Relaxed surfaces of SrLa2Co2ThO8 (P4/nbm)

Miller indices refer to the conventional cell with roughly a = 5.6 Å, c = 12.5 Å. A slab's termination, or an adsorbate's site, needn't be the most stable one. Unless it was free, the lattice is the bulk crystal's, which may come from another functional.

A (113) slab (16 Co, 16 La, 64 O, 8 Sr and 8 Th atoms), relaxed in r2SCAN:
112
Lattice="7.998 0 0 3.999 17.3887 0 0 0 27.4792" pbc="T T F"
O 6.01 16.084 8.168
O 3.991 2.301 8.542
O 8.02 2.305 8.548
O 6.011 10.672 8.627
O 6.003 5.493 8.93
O 2.009 5.553 8.953
La 4.114 17.315 9.032
La 7.9 17.363 9.027
Co 6.188 14.603 9.118
O 8.205 14.551 9.17
O 3.67 14.674 9.204
Co 9.958 14.304 9.26
Sr 7.934 11.763 9.402
Sr 4.143 11.911 9.376
Th 1.999 3.237 9.498
Th 6.015 3.159 9.459
La 7.976 6.442 9.722
O 3.805 9.3 9.718
Co 5.855 9.294 9.688
O 8.33 9.295 9.688
La 4.027 6.403 9.793
O 6.006 0.756 9.851
Co 10.056 9.085 9.873
O 2.007 0.91 9.982
O 6.008 13.269 10.416
O 4.005 4.237 10.468
O 8.008 4.27 10.46
O 9.996 12.877 10.613
O 6.025 7.917 10.914
O 2.025 7.695 11.261
O 7.981 16.849 11.333
O 4.039 16.861 11.346
O 6.013 2.789 11.776
La 4.033 14.529 11.835
O 2.006 2.854 11.86
La 8.01 14.507 11.875
Co 10.038 11.645 11.979
O 4.134 11.748 11.984
Co 5.998 11.697 11.985
O 7.855 11.729 11.995
Th 2.009 0.448 12.341
Th 6.001 0.411 12.288
Sr 3.998 9.065 12.312
Sr 7.963 9.102 12.25
O 4.165 6.472 12.525
O 7.878 6.502 12.517
Co 1.962 6.47 12.61
Co 6.021 6.496 12.56
O 10.009 15.441 12.747
La 4.029 3.73 12.759
La 7.999 3.753 12.752
O 6.013 15.424 12.772
O 4.018 1.428 13.291
O 7.98 1.443 13.286
O 9.986 10.428 13.394
O 5.965 10.263 13.532
O 2.033 5.201 13.948
O 6.01 5.036 14.085
O 3.98 14.036 14.188
O 8.016 14.021 14.193
O 1.985 0.04 14.708
O 5.987 0.023 14.732
La 3.969 11.734 14.72
La 7.997 11.711 14.727
Co 6.036 8.994 14.87
Co 9.975 8.968 14.92
O 3.833 8.992 14.954
O 8.118 8.962 14.962
Th 5.989 15.016 15.139
Sr 4 6.399 15.168
Sr 8.033 6.362 15.229
Th 9.995 15.053 15.191
O 3.864 3.716 15.495
O 8.141 3.735 15.484
Co 2 3.768 15.494
Co 5.958 3.819 15.5
La 3.965 0.936 15.644
La 7.986 0.957 15.604
O 5.992 12.61 15.619
O 9.983 12.675 15.703
O 4.016 16.004 16.146
O 7.958 15.992 16.133
O 5.973 7.769 16.218
O 1.973 7.547 16.565
O 6 2.587 16.866
O 3.993 11.227 17.011
O 7.988 11.194 17.019
O 1.99 2.195 17.064
O 5.991 14.554 17.498
Co 5.94 6.379 17.606
O 9.99 14.708 17.628
La 3.971 9.061 17.687
Co 2.143 6.17 17.791
O 4.193 6.164 17.761
O 7.666 6.169 17.791
La 8.02 9.022 17.758
Th 5.999 12.227 17.981
Th 9.981 12.305 18.021
Sr 3.855 3.553 18.103
Sr 8.062 3.701 18.077
Co 6.038 1.161 18.219
O 4.328 0.791 18.275
O 7.791 0.913 18.31
Co 1.81 0.861 18.361
La 7.883 15.538 18.447
O 5.989 9.911 18.526
O 9.993 9.971 18.549
La 4.097 15.49 18.453
O 1.987 4.792 18.852
O 4.007 13.163 18.937
O 7.976 13.159 18.931
O 5.987 16.769 19.312

A (001) slab (4 Co, 4 La, 16 O, 2 Sr and 2 Th atoms), relaxed in r2SCAN with the first 8 atoms held:
28
Lattice="5.6554 0 0 0 5.6554 0 0 0 28.2678" pbc="T T F"
La 0 0 13.167
La 2.828 2.828 13.167
O 1.424 1.403 14.445
O 4.252 1.424 14.445
O 1.403 4.231 14.445
O 4.231 4.252 14.445
Th 2.828 0 15.834
Th 0 2.828 15.834
Co 0 2.828 7.804
O 4.475 1.648 8.179
O 1.18 4.008 8.179
Sr 0 0 9.523
Sr 2.828 2.828 9.523
O 1.293 1.535 11.163
Co 0 2.828 11.231
O 4.363 4.12 11.163
Co 2.828 0 11.258
O 4.109 1.281 11.334
O 1.546 4.374 11.334
O 1.403 1.425 17.149
O 4.252 4.231 17.149
O 4.241 1.413 17.309
O 1.414 4.242 17.309
La 0 0 18.515
La 2.828 2.828 18.515
O 1.65 1.178 20.039
O 4.005 4.478 20.039
Co 2.828 0 20.448

A (103) slab (16 Co, 16 La, 64 O, 8 Sr and 8 Th atoms), relaxed in r2SCAN:
112
Lattice="5.6554 0 0 0 21.1256 0 0 0 29.5734" pbc="T T F"
O 4.713 0.071 8.157
La 5.581 2.335 8.516
O 4.267 4.196 8.725
O 0.983 14.541 8.692
Co 5.594 19.812 8.745
O 1.34 4.207 8.763
Sr 0.091 16.691 9.001
Th 5.647 6.008 9.16
O 1.336 7.983 9.205
O 4.329 7.957 9.237
Co 0.096 13.173 9.296
O 1.385 18.916 9.38
La 0.009 9.711 9.543
O 4.232 18.683 9.625
O 4.265 12.348 9.858
O 1.37 11.957 10.131
La 2.924 21.021 10.089
O 1.428 1.779 10.215
Co 2.826 17.664 10.202
O 4.242 1.902 10.358
Th 2.811 3.809 10.545
Sr 2.738 14.315 10.472
Co 2.908 11.206 10.634
O 4.245 5.749 10.973
O 1.384 5.786 10.973
La 2.824 7.692 10.977
O 4.313 16.303 11.029
O 1.525 16.63 11.044
O 3.975 10.026 11.474
O 1.091 9.642 11.776
La 0.036 18.778 11.822
Co 5.602 15.266 11.896
O 1.461 20.666 12.004
O 4.268 20.69 11.97
Sr 5.619 12.016 12.25
Th 0.025 1.501 12.269
O 1.43 3.433 12.538
O 4.274 3.447 12.618
O 1.332 14.28 12.662
Co 0.034 8.575 12.761
O 4.148 14.136 12.826
La 0.01 5.307 12.858
O 4.247 7.723 13.409
Co 2.785 13.088 13.533
La 2.815 16.476 13.456
O 1.482 7.516 13.588
O 4.238 18.383 13.645
O 1.42 18.37 13.69
Sr 2.796 9.832 13.81
Th 2.837 20.346 13.947
O 1.421 1.187 14.249
O 4.258 1.15 14.24
Co 2.858 6.511 14.339
La 2.854 3.054 14.429
O 1.459 12.041 14.356
O 4.299 11.845 14.473
O 4.184 5.425 15.1
La 5.629 14.216 15.144
O 1.368 5.23 15.217
Co 5.625 10.76 15.235
O 1.407 16.084 15.325
O 4.225 16.12 15.334
Th 5.647 18.051 15.626
Sr 0.032 7.438 15.763
O 1.408 20.026 15.884
O 4.245 20.013 15.928
Co 0.043 4.182 16.04
O 1.346 9.754 15.985
La 0.013 0.794 16.118
O 4.237 9.547 16.164
O 4.335 3.135 16.748
La 2.817 11.963 16.715
Co 2.794 8.695 16.812
O 1.496 2.991 16.911
O 1.397 13.837 17.035
O 4.209 13.823 16.956
Sr 2.864 5.254 17.323
Th 2.802 15.77 17.304
O 1.367 17.73 17.569
O 4.215 17.706 17.604
Co 2.881 2.005 17.677
O 1.737 7.629 17.797
La 2.792 19.618 17.751
O 4.508 7.244 18.099
O 1.303 0.64 18.529
O 4.17 0.967 18.544
La 0.004 9.578 18.596
O 1.443 11.485 18.6
O 4.239 11.521 18.6
Co 5.575 6.065 18.939
Th 0.017 13.462 19.028
Sr 0.09 2.956 19.101
O 4.241 15.368 19.215
O 1.458 5.314 19.443
O 1.4 15.492 19.358
Co 0.001 20.732 19.371
La 5.559 17.375 19.485
O 4.218 4.922 19.715
O 4.251 19.713 19.948
La 2.818 7.56 20.03
O 1.442 19.48 20.194
Co 2.731 4.097 20.277
O 4.154 9.314 20.337
O 1.492 9.288 20.368
Th 2.836 11.263 20.414
Sr 2.737 0.579 20.572
O 1.488 13.063 20.811
O 4.216 13.075 20.848
Co 2.89 18.584 20.829
O 1.845 2.73 20.881
La 2.903 14.935 21.057
O 3.77 17.2 21.417

A (112) slab (16 Co, 16 La, 64 O, 8 Sr and 8 Th atoms), relaxed in r2SCAN with the first 42 atoms held:
112
Lattice="7.998 0 0 0 14.9133 0 0 0 29.1791" pbc="T T F"
O 1.999 0.042 12.723
O 5.998 0.058 12.698
O 4.179 3.81 12.731
O 7.818 3.81 12.731
O 1.999 7.883 12.736
Co 1.999 3.845 12.752
Co 5.998 3.845 12.752
O 0.015 11.547 12.908
O 3.984 11.547 12.908
O 5.998 7.69 13.04
La 0 1.129 13.396
La 3.999 1.129 13.396
Th 1.999 12.719 13.653
Th 5.998 12.719 13.653
La 0 9.396 13.91
La 3.999 9.396 13.91
O 1.999 2.835 14.266
O 4.014 13.891 14.398
O 7.983 13.891 14.398
O 5.998 2.641 14.571
O 0.18 6.714 14.576
Co 1.999 6.68 14.554
O 3.819 6.714 14.576
Co 5.998 6.68 14.554
O 1.999 10.467 14.609
O 5.998 10.482 14.584
Sr 0 4.19 15.341
Sr 3.999 4.19 15.341
O 0.18 1.666 16.106
Co 1.999 1.7 16.128
O 3.819 1.666 16.106
Co 5.998 1.7 16.128
O 5.998 5.739 16.111
O 1.999 12.827 16.073
O 5.998 12.811 16.098
O 4.014 9.402 16.284
O 7.983 9.402 16.284
O 1.999 5.545 16.416
La 0 13.898 16.771
La 3.999 13.898 16.771
Th 1.999 10.574 17.028
Th 5.998 10.574 17.028
O 5.998 7.18 8.052
Sr 4.134 8.438 8.771
Sr 7.863 8.438 8.771
Co 5.998 5.987 9.337
O 5.998 2.137 9.357
O 1.999 2.163 9.36
O 0.253 6.042 9.399
O 3.746 6.042 9.399
O 5.998 10.066 9.525
Co 1.999 5.841 9.572
O 1.999 9.793 9.573
O 4.008 13.806 9.584
O 7.989 13.806 9.584
La 4.015 3.207 9.993
La 7.982 3.207 9.993
Th 1.999 14.879 10.324
Th 5.998 14.879 10.322
La 4.025 11.609 10.522
La 7.972 11.609 10.522
O 5.998 4.885 10.808
O 0.011 1.185 11.07
O 3.988 1.185 11.07
O 1.999 4.72 11.183
Co 1.999 8.857 11.162
O 4.152 8.865 11.248
Co 5.998 8.948 11.183
O 7.845 8.865 11.248
O 1.999 12.648 11.21
O 5.998 12.658 11.247
Sr 4.029 6.358 11.978
Sr 7.968 6.358 11.978
La 4.004 7.236 17.251
La 7.993 7.236 17.251
O 5.998 0.727 17.65
O 0.026 11.725 17.78
O 3.973 11.725 17.78
Co 1.999 4.557 17.949
O 1.999 0.515 18.013
Co 5.998 4.527 17.976
O 4.162 4.588 17.973
O 7.835 4.588 17.973
O 1.999 8.302 17.957
O 5.998 8.36 18.009
Sr 0.033 2.034 18.782
Sr 3.966 2.034 18.782
Co 5.998 14.577 19.348
O 1.999 10.584 19.412
O 4.263 14.302 19.432
O 7.734 14.302 19.432
O 1.999 3.601 19.505
O 5.998 10.735 19.491
Co 1.999 14.377 19.529
O 0.005 7.215 19.587
O 3.994 7.215 19.587
O 5.998 3.478 19.688
La 0.099 11.707 20.145
La 3.9 11.707 20.145
Th 1.999 8.395 20.34
Th 5.998 8.468 20.353
La 4.009 5.207 20.694
La 7.988 5.207 20.694
O 1.999 13.103 20.748
O 0.01 9.496 21.086
O 3.989 9.496 21.086
Co 5.998 2.533 21.263
Co 1.999 2.615 21.262
O 1.999 6.22 21.317
O 5.998 6.243 21.322
O 0.116 2.637 21.37
O 3.883 2.637 21.37
